Tetragonal Hf6Ga2Si from first principles

Hf6Ga2Si was derived from Ti6Ga2C (P4/mmm; itself a constructed crystal) by replacing Ti by Hf, then replacing C by Si.

How was it computed?
VASP relaxed the cell in r2SCAN, with PBE PAW potentials (Si, Ga_d, Hf_pv), a 520 eV cutoff, Gaussian smearing of 0.1 eV. A copy was also relaxed with PBEsol (GPAW) and the machine-learned potential MACE-MPA-0.

Computing times, on virtual CPUs of a shared Intel Xeon server
Method | k-points | One run
r2SCAN (VASP) | 7×7×4 | not given
PBEsol (GPAW) | 7×7×4 | 2.5 min on 2 CPUs
MS2 (GPAW) | 7×7×4 | 6.8 min on 4 CPUs
MACE-MPA-0 | n/a | under 1 s on 1 CPU
One run is the wall time to compute the 9-atom cell from scratch, at fixed geometry with those k-points, plus any analysis of its bands, orbitals and charges, which differs between methods.

A machine-learned potential finds that this structure, once disturbed, distorts and gains at least 267 meV per atom. Optical values are for the mean permittivity over polarisations, from direct transitions, broadened by 0.1 eV or more, and lack excitons, local fields and phonons. They have a k-mesh of their own (12×12×6), which can leave them a few per cent off. Free electrons have Gaussian fillings of 0.2 eV here, and an assumed damping of 0.1 eV. In tests on known metals, the reflectance of orange or red light was typically 5 points off, but up to 30 in coloured ones such as copper and gold. In tests on known crystals, the index and extinction at 193 nm were typically 0.1 off, and at times 0.6.

What does the calculation predict?
Formation energy (eV/atom): r2SCAN gives 0.028, PBEsol gives 0.033, MACE-MPA-0 gives 0.007
Volume per atom (Å³): r2SCAN gives 21.22, PBEsol gives 20.96, MACE-MPA-0 gives 21.26
Reflectance at 589 nm (%): r2SCAN gives 55.7, PBEsol gives 56.4
Refractive index at 589 nm: r2SCAN gives 3.86, PBEsol gives 3.61
Extinction coefficient at 193 nm: r2SCAN gives 2.26, PBEsol gives 2.32
Bulk modulus (GPa): MACE-MPA-0 gives 104

It has no band gap in r2SCAN, and the states at the Fermi level are mainly Hf d.

What is known of its stability?
At 0 K, MACE-MPA-0 finds it unstable, with imaginary vibration in a supercell of 72 atoms (down to 59i cm⁻¹). In r2SCAN it is unstable against its elements.

Where are the atoms?
The crystal is tetragonal (P4/mmm). Its primitive cell in POSCAR format:
Hf6Ga2Si
1.0
4.76 0 0
0 4.76 0
0 0 8.4298
Si Hf Ga
1 6 2
Direct
0 0 0
0 0.5 0.5
0.5 0 0.5
0 0.5 0
0.5 0 0
0 0 0.2932
0 0 0.7068
0.5 0.5 0.2568
0.5 0.5 0.7432